Relaxed structures: P63/mmc Zr(0001) on Pm-3m HfIr3(111)

3 cells of Zr(0001) on 1 of HfIr3(111), with [01-10] along [10-1]; the film is strained by −0.9% and −0.9% in the plane and +0.7% along its normal. The learned potential PET-MAD placed the film on the substrate, for up to three pairs of terminations. DFT then relaxed up to 6 Å on each side of the interface, with the rest of the substrate held and the rest of the film rigid, and the same atoms of each slab alone.

The interface (Hf6Ir18Zr15), relaxed in r2SCAN+rVV10:
39
Lattice="5.5522 0 0 -2.7761 4.8083 0 0 0 38.4" pbc="T T F"
Ir 0.001 1.603 7.236
Ir -1.388 4.003 7.235
Ir 1.383 3.999 7.235
Hf 2.778 1.599 7.261
Hf -0.006 3.208 9.438
Ir 1.391 0.806 9.452
Ir 4.162 0.802 9.452
Ir 2.775 3.201 9.451
Hf 0 0 11.722
Ir 2.776 0 11.722
Ir -1.388 2.404 11.722
Ir 1.388 2.404 11.722
Ir -0.007 1.598 14.003
Hf 2.771 1.587 13.952
Ir -1.387 3.987 14.005
Ir 1.373 3.987 14
Ir 1.391 0.787 16.242
Ir 4.136 0.787 16.238
Ir 2.763 3.154 16.238
Hf -0.014 3.182 16.309
Hf 2.758 4.763 18.291
Ir 1.394 2.344 18.663
Ir 4.103 2.335 18.664
Ir -0.023 4.79 18.669
Zr -0.06 3.127 20.815
Zr 2.719 1.518 20.918
Zr 2.699 4.709 21.142
Zr 0.848 1.524 23.523
Zr 3.641 3.062 23.528
Zr 0.803 4.682 23.527
Zr 2.684 1.478 26.154
Zr -0.092 3.081 26.154
Zr 2.684 4.684 26.154
Zr 0.831 1.475 28.768
Zr 3.607 3.078 28.768
Zr 0.831 4.68 28.768
Zr 2.679 1.476 31.209
Zr -0.097 3.078 31.209
Zr 2.679 4.681 31.209

The strained slab of P63/mmc Zr(0001) alone (Zr15), relaxed in r2SCAN+rVV10:
15
Lattice="5.5522 0 0 -2.7761 4.8083 0 0 0 24" pbc="T T F"
Zr 2.496 1.24 6.936
Zr -0.28 2.843 6.935
Zr 2.496 4.446 6.935
Zr 0.646 1.24 9.361
Zr 3.422 2.843 9.36
Zr 0.646 4.446 9.36
Zr 2.498 1.24 11.997
Zr -0.278 2.843 11.997
Zr 2.498 4.446 11.997
Zr 0.645 1.237 14.611
Zr 3.421 2.84 14.611
Zr 0.645 4.443 14.611
Zr 2.493 1.238 17.052
Zr -0.283 2.841 17.052
Zr 2.493 4.444 17.052
